Relaxed structures: amorphous Hf52Zr33Y15 oxide

A learned potential made each cell by melting and quenching, and DFT then relaxed it at 0 K.

A cell of the glass, with its volume free (Hf18O66Y4Zr12), relaxed in r2SCAN+rVV10:
100
Lattice="10.9078 0 0 0 10.9078 0 0 0 10.9078" pbc="T T T"
O 9.561 2.805 0.089
O 6.283 3.179 0.122
O 7.842 5.343 0.135
O 8.884 10.785 0.135
Zr 3.936 7.231 0.183
Zr 9.766 8.936 0.333
O 3.336 0.094 0.396
Zr 7.896 1.503 0.395
Hf 5.126 10.337 0.601
O 3.483 2.666 0.724
O 0.329 4.596 0.783
Hf 2.438 4.332 0.864
O 0.896 9.247 1.188
O 0.571 1.078 1.347
Zr 7.305 7.069 1.276
O 2.489 6.44 1.436
O 9.432 6.935 1.419
O 3.772 8.779 1.63
Hf 5.159 2.751 1.674
O 6.061 0.931 1.803
O 6.44 9.037 1.834
Hf 10.567 2.893 1.967
O 5.307 6.691 2.104
O 8.754 1.63 2.367
O 9.48 9.566 2.408
O 1.596 3.503 2.576
O 3.994 4.294 2.647
Hf 1.867 8.076 2.588
O 6.503 3.78 2.871
Zr 0.023 10.847 2.949
O 9.531 4.268 3.096
O 7.612 6.518 3.315
Hf 4.973 8.495 3.285
Y 7.631 10.482 3.265
Zr 9.655 6.2 3.439
Zr 5.545 5.353 3.64
O 0.487 7.143 3.568
O 1.683 9.957 3.55
O 0.023 1.888 3.823
O 5.451 10.233 4.022
O 3.194 7.97 4.227
Zr 2.626 3.705 4.293
Y 7.946 3.056 4.358
O 7.285 1.039 4.769
O 5.611 7.294 4.8
O 4.16 2.439 4.948
O 3.868 5.236 5.045
O 8.162 9.073 5.107
O 10.437 10.706 5.079
O 0.993 4.185 5.309
O 6.514 4.809 5.43
Hf 5.383 0.722 5.544
O 9.435 6.123 5.554
Y 1.693 9.855 5.711
Hf 10.743 1.782 5.858
O 9.36 3.302 5.976
Y 7.502 7.114 6.008
Zr 3.994 7.195 6.117
O 3.78 10.455 6.099
O 1.63 1.058 6.501
Hf 4.968 3.96 6.541
O 6.137 2.334 6.596
Hf 9.244 9.875 6.618
Zr 10.587 4.862 6.73
O 0.038 8.884 6.987
O 2.671 8.329 7.099
O 3.014 3.67 7.235
O 5.349 8.238 7.322
O 9.622 0.849 7.379
O 5.989 10.835 7.399
O 0.381 2.986 7.536
O 4.37 5.798 7.527
O 1.116 6.065 7.683
O 8.169 8.561 7.723
Hf 4.097 9.868 8.003
Zr 2.211 2.084 8.222
O 6.99 6.151 8.359
O 3.953 1.067 8.519
O 5.437 3.638 8.528
Zr 6.056 1.626 8.578
Hf 2.729 5.278 8.627
Hf 1.009 8.192 8.644
O 9.747 4.496 8.777
Hf 9.917 2.386 8.959
Hf 6.695 8.031 8.968
O 2.309 9.869 9.02
O 7.946 2.076 9.164
O 0.759 1.398 9.535
O 2.596 7.148 9.594
O 1.987 3.826 9.719
O 10.902 9.636 9.735
Hf 6.165 4.928 9.866
O 10.578 7.148 9.904
O 4.935 9.024 9.878
O 6.269 0.421 10.227
O 4.088 5.188 10.488
Hf 9.828 5.445 10.577
O 5.89 6.854 10.573
O 7.941 8.274 10.588
Hf 1.452 10.81 10.744

A cell of the glass, with its volume free (Hf18O67Y6Zr11), relaxed in r2SCAN+rVV10:
102
Lattice="10.9503 0 0 0 10.9503 0 0 0 10.9503" pbc="T T T"
Hf 5.192 5.09 0.001
O 6.841 3.315 0.292
O 9.921 3.496 0.29
O 0.095 1.023 0.546
O 4.545 7.097 0.737
Hf 8.981 7.59 0.829
O 1.922 9.01 0.849
O 8.653 5.563 0.86
Hf 3.042 2.809 1.006
Hf 6.695 1.435 1.128
Hf 5.865 8.67 1.28
O 9.921 9.38 1.441
O 3.579 4.708 1.521
Zr 0.046 4.806 1.458
O 2.612 0.812 1.583
O 8.593 0.8 1.582
O 10.774 6.843 1.597
O 4.857 2.049 2.002
O 5.954 5.447 1.966
O 1.287 3.199 2.052
O 7.704 8.175 2.227
Hf 0.768 8.5 2.386
O 6.401 10.427 2.354
Y 10.348 1.927 2.583
Zr 7.77 4.754 2.584
O 7.368 2.705 2.815
Zr 4.043 6.305 2.771
O 9.827 4.05 2.853
O 4.866 8.201 3.016
Zr 8.483 10.05 2.965
O 2.076 7.144 3.103
O 1.232 10.161 3.451
Zr 2.717 0.729 3.612
Zr 5.726 2.356 3.905
O 9.519 0.479 4.022
O 8.088 6.026 3.971
O 10.08 8.766 4.105
O 3.666 2.444 4.446
Hf 5.611 9.408 4.512
O 1.008 1.415 4.572
O 3.641 5.664 4.604
O 3.648 10.33 4.644
O 5.953 0.552 4.69
O 7.692 9.415 4.733
O 5.818 4.134 4.751
Hf 0.011 10.437 5.081
O 10.397 6.303 5.272
Y 1.683 6.678 5.326
O 6.195 7.547 5.265
Zr 8.518 7.465 5.269
O 1.691 4.188 5.595
Hf 3.756 4.054 5.783
O 7.411 2.266 5.923
O 3.332 7.826 6.232
Hf 0.896 2.505 6.364
O 9.917 3.395 6.351
O 1.006 9.297 6.435
O 5.342 9.777 6.54
Hf 6.764 4.174 6.601
Zr 6.034 0.798 6.709
O 10.51 0.82 6.672
O 8.048 5.711 6.722
O 5.055 2.66 6.906
Hf 5.133 7.315 6.922
O 5.158 5.321 6.972
Hf 10.144 5.318 6.972
Y 3.113 9.924 7.083
O 2.386 1.372 7.192
Zr 8.873 1.795 7.342
O 9.451 7.659 7.282
O 0.981 6.219 7.471
O 7.622 0.218 7.768
O 3.103 4.037 7.774
O 6.81 8.055 7.871
O 7.572 3.324 8.253
O 0.629 3.494 8.279
O 4.742 0.516 8.372
Y 0.31 8.475 8.462
Zr 3.698 2.25 8.553
O 4.381 8.336 8.576
Hf 8.141 7.044 8.823
Zr 1.971 5.283 9.021
O 9.464 5.382 8.981
Y 6.037 9.755 9.14
O 2.396 9.678 9.221
O 9.395 1.957 9.359
O 0.086 10.449 9.512
O 6.834 5.555 9.74
O 3.799 5.932 9.659
O 1.526 7.139 9.806
O 9.518 8.151 9.898
Hf 0.288 2.553 10.038
Hf 8.273 4.028 10.021
O 2.259 1.734 10.109
Hf 3.325 8.009 10.235
O 4.284 3.292 10.321
O 7.002 0.299 10.511
O 7.17 8.186 10.636
Y 9.242 10.838 10.58
O 1.361 4.266 10.71
Hf 1.672 10.755 10.788
O 4.66 9.591 10.939

A cell of the glass, with its volume free (Hf18O66Y4Zr12), relaxed in r2SCAN+rVV10:
100
Lattice="10.869 0 0 0 10.869 0 0 0 10.869" pbc="T T T"
O 1.607 1.481 0.159
O 5.389 1.556 0.406
Hf 6.975 5.801 0.414
O 0.293 3.89 0.599
Hf 0.771 10.471 0.611
O 7.175 3.848 1.038
O 2.381 9.258 1.022
O 1.999 6.096 1.096
O 9.979 1.574 1.309
O 5.117 5.542 1.41
O 8.725 6.108 1.392
O 9.913 9.691 1.383
O 7.326 10.016 1.41
Zr 3.321 4.76 1.605
Hf 10.669 5.598 1.607
O 6.685 7.453 1.808
Zr 8.723 8.043 1.942
Hf 8.735 0.352 2.245
Hf 5.202 1.719 2.408
Y 0.97 2.447 2.375
O 1.442 0.32 2.478
O 7.24 1.699 2.524
O 10.727 7.342 2.527
O 4.56 10.816 2.55
O 3.374 2.862 2.659
O 9.525 4.375 3.035
O 3.692 8.009 2.998
Hf 7.637 3.778 3.087
O 1.14 4.726 3.105
Zr 5.327 6.828 3.124
Hf 2.829 9.853 3.079
O 3.744 5.441 3.637
Y 1.82 6.908 3.639
O 6.835 5.449 3.874
O 8.657 7.832 3.922
O 5.543 2.901 4.086
O 9.431 10.811 4.055
O 1.199 9.053 4.165
O 0.079 2.455 4.35
Hf 3.591 3.722 4.688
O 8.18 2.688 4.78
Hf 10.575 4.484 4.826
O 5.813 7.604 4.993
Zr 10.277 8.785 5.103
O 3.688 9.938 5.091
O 0.167 6.605 5.209
O 2.82 2.067 5.544
Hf 7.676 6.816 5.46
Hf 9.732 1.382 5.603
O 1.7 4.483 5.68
O 2.865 7.175 5.704
O 8.844 5.177 5.753
Zr 6.522 2.532 6.028
O 4.849 4.01 6.192
O 8.35 8.552 6.169
Hf 4.376 8.339 6.264
O 5.37 0.986 6.513
O 9.75 10.375 6.467
Zr 3.52 0.447 6.608
O 10.264 3.308 6.638
O 0.661 1.002 6.834
O 7.971 1.167 6.792
Zr 1.451 6.589 6.976
O 0.502 8.45 6.993
Zr 1.457 2.918 7.11
O 4.828 6.683 7.485
O 6.128 9.013 7.463
Hf 7.856 10.102 7.489
O 6.953 3.745 7.633
O 7.777 6.533 7.61
O 3.401 9.503 7.735
Hf 8.862 4.499 7.819
O 2.708 4.697 7.962
O 10.623 5.788 8.041
Hf 4.699 4.67 8.079
Zr 0.165 10.236 8.1
O 2.745 1.53 8.201
Hf 6.248 7.413 8.735
O 9.237 9.199 8.683
O 2.302 7.122 8.877
O 4.903 2.881 9.002
O 0.806 3.282 8.959
O 8.939 2.805 9.137
Zr 9.443 7.145 9.227
O 6.964 0.163 9.386
O 5.77 5.581 9.615
O 10.461 0.444 9.735
O 8.508 5.277 9.688
O 1.201 9.483 9.678
Y 6.885 2.555 9.817
Zr 3.058 8.781 9.834
Y 1.483 5.231 9.854
Zr 3.427 1.832 10.051
O 7.682 7.625 10.232
O 5.142 8.476 10.168
O 3.932 10.717 10.18
Hf 10.507 2.358 10.254
O 10.707 6.692 10.635
O 3.121 3.813 10.754
Hf 5.88 10.289 10.834

A cell of the glass, with its volume free (Hf18O67Y6Zr11), relaxed in r2SCAN+rVV10:
102
Lattice="10.8639 0 0 0 10.8639 0 0 0 10.8639" pbc="T T T"
O 4.623 0.323 0.031
O 1.589 3.08 0.11
O 1.401 5.955 0.186
Hf 10.097 6.293 0.292
O 6.061 8.388 0.449
O 4.21 3.375 0.459
O 3.795 5.893 0.905
Y 7.834 9.649 1.013
O 0.98 8.358 1.118
Y 3.036 1.648 1.158
Hf 7.657 3.429 1.306
O 9.028 7.742 1.258
Hf 4.616 9.45 1.284
Y 0.143 10.424 1.467
O 6.322 4.935 1.559
O 9.023 4.864 1.567
O 9.258 2.253 1.729
Y 0.174 3.649 1.974
Zr 2.032 6.683 2.145
Hf 4.516 4.464 2.207
O 6.154 10.483 2.214
O 0.047 6.076 2.276
O 3.452 8.17 2.346
O 1.126 1.436 2.499
O 6.863 2.339 2.808
O 2.246 4.565 2.807
O 9.096 10.562 2.821
O 3.629 10.798 2.774
Hf 8.761 6.603 2.892
O 4.214 2.595 3.001
O 6.907 7.136 3.102
Zr 5.39 0.962 3.546
Hf 8.704 1.633 3.642
O 4.352 5.627 3.922
O 10.333 2.948 3.992
O 1.637 7.593 4.042
O 9.505 8.125 3.981
Zr 3.001 9.226 4.114
Hf 0.818 1.512 4.488
O 9.508 5.562 4.481
O 4.9 8.834 4.473
O 7.188 0.383 4.606
Hf 5.804 7.067 4.713
Hf 2.771 4.49 4.843
O 1.408 10.481 4.756
Hf 8.701 9.727 5.005
O 9.891 0.635 5.075
Zr 10.842 7.12 5.259
O 2.269 2.581 5.39
O 7.907 2.732 5.396
O 4.914 1.335 5.595
O 6.828 5.419 5.61
O 1.243 5.326 5.656
O 7.164 8.359 5.812
Hf 8.684 4.524 5.958
O 10.17 8.984 6.188
O 3.005 9.267 6.178
O 4.009 4.225 6.413
Hf 6.843 1.359 6.476
O 4.656 6.67 6.458
O 1.218 7.578 6.848
Zr 1.041 9.858 6.818
O 9.683 6.266 6.915
O 7.955 10.517 6.922
Hf 3.718 2.298 7.057
O 10.039 3.603 7.249
Hf 5.714 5.058 7.383
Zr 3.25 7.677 7.377
O 2.354 0.75 7.593
O 5.73 2.856 7.601
Hf 6.52 9.054 7.616
O 7.76 4.763 7.889
Y 0.67 5.313 7.855
O 5.653 0.16 8.04
O 10.827 0.233 8.07
O 7.898 1.764 8.237
O 6.543 6.997 8.255
O 2.036 3.537 8.408
O 4.606 8.814 8.373
Hf 8.578 6.907 8.514
O 1.978 9.22 8.569
O 8.15 8.893 8.824
O 2.481 6.409 8.879
Zr 8.99 0.067 8.975
Hf 8.953 3.429 8.957
O 3.92 1.82 9.091
Hf 1.121 1.768 9.187
O 4.777 5.072 9.198
Zr 3.585 10.509 9.16
O 10.517 7.389 9.437
Zr 5.999 1.652 9.54
O 10.062 1.927 9.746
O 10.265 4.745 9.721
Zr 1.603 7.947 10.098
Zr 2.948 4.579 10.184
O 7.323 0.339 10.318
O 7.231 3.21 10.273
O 8.148 6.146 10.268
O 1.802 0.415 10.508
Y 5.963 6.36 10.623
O 3.317 8.965 10.64
O 9.737 10.195 10.733
